Relaxed structures from a DFT study of these cases:
- Hf on Zn's site near the interface of amorphous Al2O3 on amorphous InGaZn4O7
- Hf on Zn's site with added H near the interface of amorphous Al2O3 on amorphous InGaZn4O7

They can include metastable forms and reference structures, such as a clean host or a free molecule. Learned potentials proposed many of the starting structures, and made any amorphous part.

A periodic cell (Al52Ga11HfIn11O155Zn43), relaxed in r2SCAN:
273
Lattice="11 0 0 0 11 0 0 0 25.5228" pbc="T T T"
Al 3.61 1.347 0.028
Zn 3.546 4.379 0.049
Zn 0.54 1.316 0.233
O 5.493 3.875 0.152
O 8.553 7.755 0.177
Al 10.671 4.563 0.344
Zn 2.226 6.974 0.403
Zn 10.501 7.886 0.441
Zn 5.075 8.633 0.405
Ga 6.627 0.494 0.511
O 6.996 9.725 0.603
In 7.551 5.808 0.674
O 3.19 8.846 0.794
Zn 8.602 2.3 1.421
O 2.979 5.587 1.44
O 5.999 7.2 1.435
O 3.938 1.878 1.679
O 10.396 1.534 1.833
O 7.721 3.969 2.046
O 6.853 1.368 2.112
O 10.836 4.459 2.13
O 0.866 7.595 2.065
In 7.739 8.443 2.157
In 5.665 3.184 2.274
Zn 4.458 6.495 2.384
O 8.669 6.57 2.535
Zn 1.342 5.673 2.59
Zn 2.348 8.895 2.647
Zn 10.686 10.896 2.841
Ga 3.044 0.959 3.034
O 9.529 9.336 3.046
O 1.66 10.69 3.023
Zn 0.324 2.77 3.168
O 4.871 4.859 3.336
Zn 10.519 7.673 3.513
In 8.932 4.795 3.609
O 3.794 7.894 3.611
O 6.968 9.564 3.719
O 4.423 10.952 3.737
Zn 6.358 0.576 3.813
O 2.155 2.439 3.786
O 5.399 2.452 4.431
Zn 5.194 9.026 4.403
O 1.914 5.48 4.461
O 10.179 3.364 4.7
In 3.396 3.867 4.699
Ga 8.671 10.006 4.705
O 10.303 0.159 4.841
Zn 5.756 5.787 4.815
O 1.002 8.43 4.796
O 9.927 6.405 5.034
Zn 2.639 7.273 5.085
Zn 1.118 10.402 5.17
O 7.566 4.997 5.255
O 7.678 0.473 5.361
Zn 4.375 0.725 5.575
O 6.413 7.405 5.572
In 0.332 4.849 5.785
Zn 9.459 1.646 5.891
Ga 8.182 6.846 5.897
O 2.537 0.387 6.098
O 4.672 4.71 6.09
O 8.91 8.729 6.073
In 6.46 3.268 6.153
O 4.969 9.807 6.191
In 10.883 8.067 6.554
O 1.884 3.649 6.666
O 3.339 7.705 6.834
Zn 1.535 1.725 6.946
Zn 6.587 10.827 6.858
O 5.452 1.497 7.07
O 8.235 2.544 7.155
Zn 5.379 8.121 7.174
Zn 3.033 9.696 7.251
O 0.966 9.592 7.414
O 0.584 6.266 7.463
O 10.746 1.548 7.585
O 8.659 6.725 7.758
Zn 4.657 5.139 7.967
O 6.196 3.992 8.222
Zn 2.365 6.857 8.229
O 6.698 9.664 8.388
Zn 4.229 1.251 8.544
Zn 9.711 2.939 8.525
Ga 1.978 3.888 8.526
O 5.665 6.751 8.549
Zn 0.119 10.886 8.55
Zn 6.983 2.285 8.727
Zn 7.292 5.527 8.666
In 8.376 8.595 8.767
O 2.593 2.195 8.937
Zn 10.252 5.746 8.875
O 3.909 10.357 8.902
O 3.125 5.168 9.171
O 0.385 4.066 9.425
O 8.768 4.558 9.48
O 9.575 10.116 9.641
O 5.684 1.41 9.937
O 2.413 7.762 9.887
O 8.592 2.044 10.046
Zn 5.719 10.276 10.049
O 1.226 0.029 10.201
Zn 5.514 7.342 10.346
O 10.517 7.024 10.437
O 7.594 7.404 10.475
In 2.893 9.676 10.615
Ga 8.599 0.349 10.742
In 2.175 1.757 10.987
Ga 8.4 3.621 11.126
Ga 1.22 7.261 11.133
Zn 3.52 5.107 11.195
O 4.787 8.883 11.247
Zn 10.909 10.098 11.307
Ga 5.416 2.442 11.407
O 6.597 3.881 11.41
Zn 0.405 4.408 11.375
O 7.166 10.464 11.354
O 3.741 3.207 11.624
Hf 8.966 6.964 11.74
O 3.467 0.333 11.842
O 9.575 4.934 11.936
O 4.973 6.191 11.916
O 1.167 8.853 12.046
O 1.74 5.738 12.083
O 9.769 0.361 12.169
O 0.697 2.666 12.164
Zn 6.362 5.249 12.819
O 9.335 8.617 12.753
O 8.464 2.607 12.893
Zn 4.721 7.886 12.964
Zn 7.674 9.699 13.008
Ga 10.186 1.923 13.114
O 5.622 1.61 13.167
Al 4.099 0.517 13.445
O 8.004 6.262 13.57
Zn 0.059 8.631 13.689
Zn 9.619 5.183 13.922
O 2.991 7.517 13.864
Zn 4.287 3.234 14.04
Al 1.988 6.042 14.025
Ga 7.109 2.391 14.126
O 6.359 8.352 14.086
Zn 1.562 2.659 14.163
O 2.715 4.399 14.239
O 0.163 6.675 14.166
O 4.229 9.958 14.348
O 0.219 1.183 14.383
O 3.179 1.627 14.351
O 10.524 3.662 14.438
O 6.201 4.062 14.358
O 7.202 10.673 14.625
O 1.256 9.611 14.871
Al 7.557 7.346 14.987
Al 2.869 8.886 14.96
Al 5.79 9.773 15.276
Al 0.37 10.985 15.577
O 7.812 1.897 15.778
O 9.074 7.793 15.826
O 1.744 5.978 15.933
O 9.708 10.396 15.947
Al 8.14 0.19 15.996
O 4.314 5.688 16.005
Al 0.123 6.726 16.01
Al 2.94 4.427 16.142
Al 5.871 4.766 16.071
O 4.586 3.241 16.153
Al 10.772 3.758 16.153
O 6.785 6.373 16.197
O 1.493 3.226 16.274
O 5.318 0.14 16.569
O 10.072 5.404 16.558
O 3.189 8.372 16.602
O 6.424 8.897 16.693
O 7.379 4.157 16.998
Al 9.723 8.95 16.98
O 0.864 0.537 17.088
Al 4.823 1.774 17.104
O 0.324 8.177 17.065
O 9.838 2.865 17.274
Al 3.523 6.477 17.432
Al 7.943 2.528 17.547
Al 1.613 1.981 17.558
Al 8.552 5.344 17.562
O 7.738 0.027 17.734
Al 6.418 7.447 17.794
Al 1.914 8.627 17.842
O 3.28 1.511 17.944
O 3.037 4.724 17.925
Al 6.088 10.247 18.001
O 6.151 2.323 18.2
O 5.038 6.515 18.432
O 7.788 6.6 18.55
O 2.421 7.178 18.636
O 9.462 9.423 18.67
O 2.218 10.024 18.83
O 1.085 2.933 18.94
O 8.759 1.906 19.122
Al 10.186 3.063 19.129
O 9.173 4.577 19.11
O 5.948 8.799 19.06
O 5.095 0.124 19.346
Al 8.937 0.141 19.26
Al 3.335 0.322 19.262
Al 2.499 4.184 19.498
Al 5.736 3.083 19.722
O 3.938 3.099 20.094
O 6.457 4.678 20.051
O 1.117 5.291 20.073
Al 5.188 5.911 20.092
O 0.718 8.403 20.128
Al 9.99 8.499 20.07
Al 8.173 5.619 20.167
O 10.664 0.25 20.256
Al 2.012 6.951 20.344
Al 1.173 10.135 20.423
O 9.316 6.993 20.471
O 3.557 5.569 20.631
Al 5.027 8.628 20.574
O 7.742 10.782 20.558
O 2.439 0.407 20.789
Al 6.102 0.337 20.908
O 10.516 3.022 20.954
O 3.295 8.326 20.977
O 5.899 2.067 21.152
O 5.853 7.145 21.185
Al 0.557 4.357 21.431
O 9.518 9.184 21.648
Al 10.732 1.419 21.678
O 5.287 9.958 21.671
Al 4.243 2.626 21.847
O 2.179 3.75 22.032
O 8.361 5.542 22.03
O 1.821 6.635 22.144
Al 9.017 7.29 22.202
Al 8.393 10.467 22.235
O 0.939 10.058 22.354
O 9.217 1.115 22.519
Al 3.275 5.326 22.515
Al 2.34 0.308 22.587
O 3.956 1.132 22.758
O 4.708 4.084 22.798
Al 2.962 8.061 22.759
O 1.059 1.607 22.924
O 6.819 0.317 22.973
O 10.774 4.804 22.966
O 7.62 7.944 23.007
Al 5.966 7.214 23.095
O 4.204 6.822 23.153
Al 8.941 4.57 23.347
O 10.429 7.485 23.278
O 7.537 3.37 23.387
Al 10.607 9.303 23.385
Al 5.053 10.541 23.398
Al 7.883 1.653 23.548
O 3.245 9.833 23.488
Al 0.814 6.347 23.672
Al 1.632 3.252 23.773
O 8.95 9.942 23.901
Al 6.025 4.211 23.999
O 2.265 5.077 24.082
O 5.744 8.859 24.112
O 6.53 5.873 24.205
O 1.934 7.851 24.239
Al 7.689 8.883 24.575
O 3.026 2.73 24.727
Al 2.108 9.562 25.023
O 5.036 0.401 25.077
O 0.39 3.143 25.107
O 9.062 4.72 25.123
O 0.287 9.528 25.088
O 7.996 1.465 25.271
O 0.33 6.131 25.427
O 2.164 0.321 25.482

A periodic cell (Al52Ga11HfIn11O155Zn43, charge +1, net moment 1 μB), relaxed in r2SCAN:
273
Lattice="11 0 0 0 11 0 0 0 25.5228" pbc="T T T"
Al 3.618 1.353 0.029
Zn 3.559 4.386 0.043
Zn 0.548 1.321 0.212
O 5.508 3.887 0.158
O 8.556 7.757 0.186
Al 10.68 4.572 0.347
Zn 2.253 6.962 0.372
Zn 10.513 7.894 0.419
Zn 5.086 8.642 0.397
Ga 6.638 0.503 0.512
O 7.002 9.733 0.603
In 7.558 5.822 0.659
O 3.201 8.842 0.79
Zn 8.607 2.322 1.406
O 2.99 5.593 1.442
O 6.016 7.206 1.442
O 3.948 1.892 1.682
O 10.405 1.559 1.831
O 7.741 3.998 2.048
O 6.866 1.379 2.115
O 10.842 4.472 2.139
O 0.868 7.606 2.074
In 7.739 8.458 2.152
In 5.687 3.203 2.263
Zn 4.462 6.515 2.377
Zn 1.349 5.695 2.575
O 8.71 6.609 2.579
Zn 2.35 8.898 2.62
Zn 10.661 10.909 2.799
Ga 3.046 0.973 3.017
O 9.525 9.354 3.04
O 1.655 10.701 3.009
Zn 0.327 2.784 3.167
O 4.88 4.883 3.331
Zn 10.489 7.665 3.488
In 8.937 4.811 3.62
O 3.796 7.912 3.61
O 6.961 9.584 3.712
Zn 6.335 0.616 3.829
O 2.156 2.436 3.804
O 4.401 10.981 3.777
O 5.447 2.491 4.394
Zn 5.213 9.016 4.408
O 1.928 5.486 4.453
O 10.19 3.387 4.711
In 3.417 3.87 4.665
Ga 8.66 10.017 4.691
O 10.294 0.175 4.823
Zn 5.762 5.786 4.819
O 0.994 8.443 4.801
O 9.943 6.407 5.069
Zn 2.641 7.289 5.075
Zn 1.117 10.412 5.052
O 7.577 5.014 5.272
O 7.669 0.474 5.372
Zn 4.301 0.634 5.627
O 6.406 7.407 5.582
In 0.356 4.856 5.765
Zn 9.445 1.625 5.908
Ga 8.176 6.862 5.91
O 8.909 8.731 6.044
O 2.454 0.296 6.146
In 6.449 3.258 6.149
O 4.659 4.706 6.082
O 4.965 9.779 6.197
In 10.867 8.051 6.535
O 1.842 3.623 6.666
O 3.315 7.683 6.842
Zn 6.57 10.826 6.856
O 5.398 1.49 7.034
Zn 1.516 1.698 6.976
O 8.224 2.541 7.157
Zn 5.353 8.117 7.185
Zn 2.948 9.641 7.31
O 0.563 6.236 7.454
O 10.719 1.505 7.599
O 0.931 9.425 7.607
O 8.662 6.771 7.779
Zn 4.646 5.141 7.959
O 6.189 3.996 8.204
Zn 2.323 6.858 8.243
O 6.683 9.674 8.393
Zn 4.22 1.235 8.549
Zn 9.708 2.911 8.544
Ga 1.967 3.871 8.522
O 5.665 6.749 8.551
Zn 0.101 10.851 8.571
Zn 6.979 2.304 8.739
Zn 7.286 5.531 8.674
In 8.331 8.593 8.83
O 2.565 2.166 8.909
Zn 10.244 5.738 8.886
O 3.884 10.341 8.907
O 3.109 5.156 9.148
O 0.369 4.049 9.414
O 8.759 4.548 9.463
O 9.545 10.104 9.655
O 5.678 1.41 9.925
O 2.446 7.719 9.919
O 8.577 2.042 10.048
Zn 5.694 10.277 10.061
O 1.208 0.021 10.216
O 10.508 7.021 10.432
Zn 5.485 7.331 10.352
O 7.58 7.38 10.492
In 2.875 9.659 10.631
Ga 8.58 0.351 10.755
In 2.165 1.744 10.982
Ga 8.387 3.621 11.13
Ga 1.21 7.254 11.138
Zn 3.503 5.105 11.193
O 4.779 8.879 11.251
Zn 10.892 10.104 11.339
O 7.154 10.448 11.35
Ga 5.399 2.446 11.4
O 6.582 3.887 11.392
Zn 0.394 4.396 11.373
O 3.716 3.198 11.558
O 3.471 0.328 11.831
Hf 8.966 6.96 11.757
O 9.566 4.928 11.928
O 4.958 6.183 11.916
O 1.159 8.849 12.041
O 1.725 5.722 12.072
O 9.752 0.374 12.173
O 0.689 2.659 12.152
O 9.336 8.627 12.742
Zn 6.347 5.243 12.822
O 8.452 2.61 12.883
Zn 4.718 7.881 12.973
Zn 7.663 9.694 13.012
Ga 10.18 1.936 13.126
O 5.615 1.616 13.151
Al 4.101 0.507 13.437
O 7.999 6.258 13.569
Zn 0.053 8.628 13.696
Zn 9.604 5.168 13.928
O 2.978 7.509 13.852
Al 1.976 6.031 14.017
Ga 7.104 2.386 14.125
Zn 4.296 3.22 14.088
O 0.143 6.667 14.137
O 6.362 8.351 14.083
Zn 1.569 2.648 14.162
O 2.719 4.39 14.226
O 3.183 1.618 14.344
O 4.229 9.947 14.342
O 0.232 1.166 14.364
O 10.509 3.639 14.428
O 6.2 4.059 14.359
O 7.194 10.682 14.618
O 1.255 9.602 14.869
Al 7.557 7.345 14.992
Al 2.866 8.873 14.957
Al 5.789 9.774 15.279
Al 0.37 10.98 15.573
O 7.816 1.899 15.771
O 9.092 7.783 15.815
O 1.712 5.962 15.903
O 9.706 10.389 15.937
Al 8.14 0.189 15.992
O 4.306 5.689 16.002
Al 0.095 6.728 15.991
Al 10.767 3.748 16.146
Al 2.92 4.441 16.139
Al 5.869 4.766 16.08
O 4.59 3.24 16.162
O 6.78 6.373 16.196
O 1.49 3.221 16.264
O 10.057 5.391 16.534
O 5.319 0.135 16.569
O 3.191 8.36 16.598
O 6.451 8.899 16.687
O 7.376 4.154 17.002
Al 9.726 8.948 16.98
O 0.859 0.537 17.082
Al 4.825 1.771 17.112
O 0.324 8.168 17.061
O 9.837 2.86 17.273
Al 3.541 6.48 17.442
Al 7.943 2.521 17.549
Al 1.612 1.978 17.555
Al 8.556 5.333 17.564
O 7.743 0.04 17.731
Al 6.429 7.447 17.795
Al 1.914 8.621 17.839
O 3.279 1.51 17.942
O 3.029 4.734 17.919
Al 6.097 10.249 18
O 6.154 2.321 18.205
O 5.054 6.506 18.433
O 7.802 6.601 18.544
O 2.433 7.179 18.638
O 9.463 9.426 18.668
O 2.219 10.022 18.823
O 1.088 2.935 18.935
O 8.762 1.91 19.129
Al 10.191 3.063 19.13
O 9.185 4.58 19.111
O 5.948 8.798 19.054
O 5.099 0.123 19.341
Al 8.943 0.146 19.262
Al 3.337 0.318 19.256
Al 2.501 4.185 19.491
Al 5.744 3.088 19.725
O 3.943 3.11 20.091
O 6.468 4.682 20.057
O 1.126 5.291 20.076
Al 5.198 5.913 20.098
O 0.722 8.403 20.126
Al 9.993 8.503 20.069
Al 8.184 5.621 20.168
O 10.669 0.251 20.256
Al 2.018 6.953 20.345
Al 1.179 10.135 20.419
O 9.318 6.999 20.474
O 3.566 5.577 20.635
Al 5.03 8.635 20.573
O 7.746 10.784 20.558
O 2.444 0.409 20.785
Al 6.105 0.342 20.899
O 10.526 3.023 20.957
O 3.299 8.335 20.978
O 5.9 2.069 21.154
O 5.858 7.153 21.187
Al 0.567 4.356 21.432
Al 10.739 1.419 21.679
O 9.526 9.187 21.653
O 5.292 9.966 21.671
Al 4.243 2.634 21.846
O 2.19 3.752 22.041
O 8.372 5.544 22.035
O 1.826 6.639 22.146
Al 9.023 7.293 22.204
Al 8.397 10.47 22.235
O 0.948 10.06 22.353
O 9.225 1.117 22.52
Al 3.284 5.334 22.515
Al 2.347 0.312 22.581
O 3.959 1.14 22.762
O 4.714 4.089 22.803
Al 2.965 8.071 22.756
O 1.064 1.607 22.935
O 6.826 0.321 22.981
O 10.788 4.804 22.973
O 7.627 7.945 23.011
Al 5.971 7.222 23.092
O 4.207 6.832 23.159
Al 8.955 4.571 23.347
O 10.431 7.489 23.288
O 7.548 3.376 23.394
Al 10.612 9.31 23.379
Al 5.061 10.555 23.396
Al 7.891 1.657 23.547
O 3.251 9.843 23.494
Al 0.817 6.351 23.668
Al 1.638 3.257 23.774
O 8.957 9.946 23.905
Al 6.035 4.217 23.996
O 2.275 5.088 24.089
O 5.753 8.868 24.112
O 6.532 5.881 24.209
O 1.934 7.863 24.236
Al 7.695 8.889 24.572
O 3.028 2.736 24.735
Al 2.116 9.57 25.021
O 5.045 0.409 25.084
O 0.397 3.151 25.113
O 9.07 4.727 25.128
O 0.293 9.543 25.089
O 8.009 1.472 25.272
O 0.342 6.138 25.433
O 2.175 0.322 25.512

A periodic cell (Al52Ga11HfIn11O155Zn43, charge +2), relaxed in r2SCAN:
273
Lattice="11 0 0 0 11 0 0 0 25.5228" pbc="T T T"
O 2.197 0.32 0.027
Al 3.635 1.356 0.037
Zn 3.583 4.387 0.039
Zn 0.564 1.323 0.194
O 5.536 3.903 0.163
O 8.571 7.755 0.195
Al 10.696 4.581 0.348
Zn 2.303 6.939 0.326
Zn 10.537 7.902 0.403
Zn 5.106 8.654 0.389
Ga 6.663 0.511 0.508
In 7.563 5.828 0.637
O 7.019 9.739 0.603
O 3.222 8.831 0.787
Zn 8.628 2.34 1.394
O 3.009 5.597 1.444
O 6.039 7.209 1.446
O 3.968 1.905 1.691
O 10.427 1.581 1.835
O 6.89 1.389 2.115
O 7.769 4.021 2.053
O 10.854 4.489 2.146
O 0.874 7.619 2.081
In 7.755 8.468 2.144
In 5.716 3.215 2.252
Zn 4.475 6.532 2.367
Zn 1.36 5.723 2.556
O 8.749 6.647 2.629
Zn 2.357 8.902 2.598
Zn 10.669 10.924 2.785
Ga 3.056 0.981 3.011
O 9.533 9.38 3.032
O 1.665 10.708 3.017
Zn 0.345 2.801 3.162
O 4.903 4.9 3.321
Zn 10.481 7.674 3.476
In 8.955 4.829 3.627
O 3.804 7.922 3.607
O 6.965 9.591 3.704
O 4.403 0.001 3.796
Zn 6.333 0.633 3.828
O 2.171 2.444 3.812
O 5.482 2.519 4.374
O 1.946 5.49 4.441
Zn 5.23 9.013 4.404
In 3.445 3.881 4.627
O 10.214 3.411 4.714
Ga 8.661 10.027 4.674
O 10.297 0.191 4.819
Zn 5.775 5.787 4.82
O 0.987 8.439 4.808
Zn 1.111 10.408 5.033
O 9.962 6.396 5.102
Zn 2.646 7.305 5.064
O 7.591 5.024 5.28
O 7.67 0.474 5.373
O 6.407 7.404 5.591
Zn 4.276 0.59 5.652
In 0.384 4.865 5.752
Zn 9.442 1.606 5.926
Ga 8.178 6.872 5.917
O 8.918 8.725 6.004
In 6.452 3.254 6.144
O 4.653 4.704 6.073
O 2.427 0.266 6.169
O 4.974 9.765 6.193
In 10.855 8.031 6.53
O 1.815 3.616 6.673
O 3.3 7.682 6.842
Zn 6.569 10.823 6.85
O 5.382 1.486 7.018
Zn 1.512 1.687 6.992
O 8.226 2.54 7.153
Zn 5.345 8.12 7.193
Zn 2.905 9.62 7.34
O 0.56 6.217 7.454
O 10.712 1.491 7.607
O 0.897 9.382 7.641
O 8.676 6.812 7.792
Zn 4.649 5.138 7.953
O 6.197 4.004 8.186
Zn 2.318 6.849 8.245
O 6.676 9.671 8.387
Ga 1.966 3.863 8.525
O 5.669 6.748 8.549
Zn 4.221 1.227 8.551
Zn 9.711 2.898 8.556
Zn 0.092 10.837 8.582
Zn 6.981 2.318 8.744
Zn 7.29 5.539 8.685
O 2.556 2.152 8.89
Zn 10.247 5.737 8.9
In 8.304 8.593 8.887
O 3.872 10.335 8.903
O 3.109 5.151 9.131
O 0.366 4.043 9.409
O 8.761 4.541 9.447
O 9.535 10.1 9.651
O 5.683 1.408 9.915
O 2.449 7.711 9.916
O 8.57 2.041 10.045
Zn 5.682 10.276 10.064
O 1.204 0.014 10.216
O 10.506 7.022 10.427
Zn 5.471 7.317 10.355
O 7.577 7.35 10.501
In 2.872 9.65 10.642
Ga 8.577 0.353 10.759
In 2.165 1.734 10.979
Ga 8.385 3.62 11.133
Ga 1.209 7.254 11.135
Zn 3.501 5.099 11.201
O 4.779 8.872 11.247
O 7.165 10.413 11.327
Ga 5.397 2.448 11.394
O 6.579 3.893 11.373
Zn 0.394 4.391 11.377
Zn 10.893 10.112 11.362
O 3.709 3.19 11.505
O 3.482 0.324 11.818
Hf 8.972 6.956 11.773
O 9.566 4.924 11.921
O 4.956 6.178 11.915
O 1.165 8.849 12.034
O 0.691 2.654 12.137
O 1.725 5.717 12.056
O 9.748 0.385 12.169
O 9.347 8.637 12.729
Zn 6.344 5.238 12.823
O 8.45 2.611 12.872
Zn 4.724 7.878 12.98
Zn 7.663 9.692 13.012
O 5.623 1.614 13.133
Ga 10.184 1.946 13.133
Al 4.112 0.502 13.428
O 8.002 6.256 13.568
Zn 0.058 8.629 13.7
O 2.977 7.506 13.84
Zn 9.598 5.156 13.935
Al 1.974 6.026 14.008
Ga 7.108 2.381 14.123
Zn 4.309 3.215 14.12
O 0.134 6.663 14.109
O 6.373 8.351 14.076
Zn 1.581 2.641 14.163
O 2.728 4.387 14.21
O 0.251 1.153 14.342
O 3.197 1.615 14.331
O 4.238 9.942 14.333
O 10.507 3.622 14.417
O 6.206 4.056 14.356
O 7.197 10.689 14.609
O 1.264 9.598 14.863
Al 7.564 7.348 14.997
Al 2.873 8.866 14.953
Al 5.796 9.776 15.279
Al 0.378 10.978 15.566
O 7.828 1.899 15.763
O 9.114 7.778 15.803
O 1.694 5.953 15.878
O 9.713 10.385 15.926
Al 8.149 0.19 15.986
O 4.309 5.691 15.995
Al 0.08 6.731 15.973
Al 10.772 3.742 16.139
Al 2.912 4.457 16.133
Al 5.874 4.766 16.085
O 4.603 3.24 16.167
O 6.786 6.372 16.194
O 1.497 3.22 16.253
O 10.052 5.383 16.509
O 5.329 0.133 16.566
O 3.202 8.352 16.592
O 6.48 8.899 16.678
O 7.383 4.15 17.003
Al 9.738 8.949 16.977
O 0.866 0.539 17.073
Al 4.838 1.77 17.117
O 0.333 8.164 17.054
O 9.845 2.856 17.27
Al 3.565 6.485 17.447
Al 1.622 1.978 17.549
Al 7.953 2.516 17.55
Al 8.566 5.326 17.562
O 7.756 0.05 17.727
Al 6.448 7.448 17.795
Al 1.922 8.618 17.835
O 3.288 1.511 17.939
O 3.031 4.743 17.91
Al 6.114 10.25 17.996
O 6.165 2.319 18.209
O 5.076 6.5 18.431
O 7.822 6.602 18.538
O 2.452 7.183 18.639
O 9.475 9.429 18.664
O 2.227 10.022 18.816
O 1.1 2.938 18.928
O 5.959 8.798 19.046
O 8.775 1.914 19.133
Al 10.204 3.063 19.129
O 9.204 4.582 19.108
Al 3.347 0.316 19.249
O 5.109 0.122 19.334
Al 8.958 0.15 19.261
Al 2.511 4.186 19.48
Al 5.758 3.095 19.725
O 3.955 3.12 20.088
O 6.486 4.687 20.062
O 1.145 5.291 20.078
Al 5.215 5.918 20.101
O 0.734 8.403 20.124
Al 10.005 8.507 20.066
Al 8.203 5.622 20.165
O 10.683 0.251 20.256
Al 2.033 6.955 20.344
Al 1.193 10.135 20.413
O 9.329 7.004 20.473
O 3.583 5.586 20.639
Al 5.042 8.644 20.569
O 7.758 10.787 20.558
O 2.458 0.412 20.78
Al 6.116 0.347 20.886
O 10.546 3.024 20.959
O 3.311 8.345 20.978
O 5.908 2.072 21.153
O 5.871 7.164 21.188
Al 0.587 4.356 21.433
Al 10.755 1.419 21.679
O 9.54 9.19 21.654
O 5.307 9.976 21.669
Al 4.251 2.64 21.843
O 8.392 5.546 22.036
O 2.208 3.755 22.052
O 1.84 6.643 22.147
Al 9.037 7.297 22.203
Al 8.409 10.474 22.235
O 0.967 10.06 22.351
O 9.241 1.118 22.521
Al 3.3 5.343 22.515
Al 2.364 0.315 22.574
O 3.97 1.149 22.768
O 4.727 4.093 22.807
Al 2.977 8.082 22.752
O 1.078 1.606 22.946
O 6.842 0.325 22.991
O 10.81 4.805 22.978
O 7.643 7.945 23.015
Al 5.982 7.232 23.087
O 4.219 6.844 23.164
Al 8.976 4.571 23.344
O 10.441 7.494 23.296
O 7.567 3.38 23.397
Al 10.627 9.317 23.373
Al 5.078 10.568 23.393
Al 7.909 1.661 23.545
O 3.266 9.854 23.501
Al 0.827 6.356 23.662
Al 1.654 3.261 23.778
O 8.973 9.949 23.907
Al 6.054 4.221 23.988
O 2.297 5.099 24.099
O 5.772 8.877 24.111
O 6.54 5.888 24.208
O 1.941 7.875 24.23
Al 7.712 8.892 24.569
O 3.039 2.738 24.748
Al 2.133 9.576 25.022
O 5.064 0.417 25.092
O 0.412 3.157 25.121
O 9.086 4.734 25.131
O 0.308 9.559 25.09
O 8.035 1.48 25.273
O 0.364 6.145 25.437
